Relaxed crystal structures

Ba2AlSn2F11 (P32), relaxed in r2SCAN:
{"group": "P3_2", "cell": {"a": 7.75, "c": 14.889}, "sites": [["Ba", "3a", 0.038, 0.1822, 0], ["Ba", "3a", 0.4735, 0.1171, 0.807], ["Al", "3a", 0.1395, 0.4988, 0.2568], ["Sn", "3a", 0.1046, 0.4025, 0.7457], ["Sn", "3a", 0.3268, 0.2646, 0.5511], ["F", "3a", 0.0674, 0.3497, 0.1573], ["F", "3a", 0.1615, 0.3117, 0.3193], ["F", "3a", 0.2321, 0.604, 0.5624], ["F", "3a", 0.1518, 0.6222, 0.3607], ["F", "3a", 0.0856, 0.6797, 0.2037], ["F", "3a", 0.3227, 0.0887, 0.9689], ["F", "3a", 0.2525, 0.1056, 0.1482], ["F", "3a", 0.2137, 0.2023, 0.712], ["F", "3a", 0.4891, 0.0373, 0.278], ["F", "3a", 0.5416, 0.3311, 0.4483], ["F", "3a", 0.4866, 0.1425, 0.6157]]}

BaLaF5 (C2/c), relaxed in r2SCAN:
{"group": "C2/c", "cell": {"a": 4.532, "b": 16.768, "c": 6.095, "beta": 92.68}, "sites": [["Ba", "4e", 0, 0.1775, 0.25], ["La", "4e", 0, 0.4241, 0.25], ["F", "4e", 0, 0.8734, 0.25], ["F", "8f", 0.0091, 0.3107, 0.0009], ["F", "8f", 0.2341, 0.4604, 0.6021]]}

BaY3F11 (P-1), relaxed in r2SCAN:
{"group": "P-1", "cell": {"a": 7.677, "b": 8.075, "c": 8.125, "alpha": 80.97, "beta": 64.31, "gamma": 63.5}, "sites": [["Ba", "2i", 0.1884, 0.2525, 0.3407], ["Y", "2i", 0.2273, 0.2475, 0.7979], ["Y", "2i", 0.2702, 0.7682, 0.7079], ["Y", "2i", 0.3117, 0.7439, 0.1514], ["F", "2i", 0.0517, 0.6219, 0.3026], ["F", "2i", 0.0637, 0.0354, 0.2435], ["F", "2i", 0.0697, 0.7931, 0.0206], ["F", "2i", 0.1287, 0.5569, 0.792], ["F", "2i", 0.2267, 0.7151, 0.4657], ["F", "2i", 0.2696, 0.0414, 0.6142], ["F", "2i", 0.3236, 0.316, 0.9948], ["F", "2i", 0.3515, 0.916, 0.8903], ["F", "2i", 0.3972, 0.3121, 0.5042], ["F", "2i", 0.4264, 0.8957, 0.2651], ["F", "2i", 0.4878, 0.5654, 0.8441]]}

Cs4BaF6 (R-3c), relaxed in r2SCAN:
{"group": "R-3c", "cell": {"a": 11.637, "c": 14.596}, "sites": [["Cs", "6a", 0, 0, 0.25], ["Cs", "18e", 0.3561, 0, 0.25], ["Ba", "6b", 0, 0, 0], ["F", "36f", 0.0261, 0.1886, 0.3959]]}

Ba3Sc2F12 (Immm), relaxed in r2SCAN:
{"group": "Immm", "cell": {"a": 5.453, "b": 4.047, "c": 26.617}, "sites": [["Ba", "2a", 0, 0, 0], ["Ba", "4i", 0, 0, 0.2021], ["Sc", "4i", 0, 0, 0.3957], ["F", "8m", 0.2585, 0, 0.4491], ["F", "8m", 0.2526, 0, 0.3414], ["F", "4j", 0.5, 0, 0.1023], ["F", "4j", 0.5, 0, 0.2365]]}

Ba2Zn7F18 (P-1), relaxed in r2SCAN:
{"group": "P-1", "cell": {"a": 7.015, "b": 7.298, "c": 7.484, "alpha": 94.25, "beta": 92.98, "gamma": 116.28}, "sites": [["Ba", "2i", 0.3152, 0.689, 0.1316], ["Zn", "1a", 0, 0, 0], ["Zn", "2i", 0.1792, 0.3804, 0.6941], ["Zn", "2i", 0.1913, 0.8717, 0.6794], ["Zn", "2i", 0.391, 0.2693, 0.3773], ["F", "2i", 0.0803, 0.283, 0.9299], ["F", "2i", 0.0925, 0.126, 0.263], ["F", "2i", 0.101, 0.6048, 0.7832], ["F", "2i", 0.1107, 0.7736, 0.4244], ["F", "2i", 0.2835, 0.0093, 0.9442], ["F", "2i", 0.2994, 0.1769, 0.6227], ["F", "2i", 0.3194, 0.5119, 0.4726], ["F", "2i", 0.4797, 0.561, 0.8233], ["F", "2i", 0.4982, 0.9264, 0.6838]]}
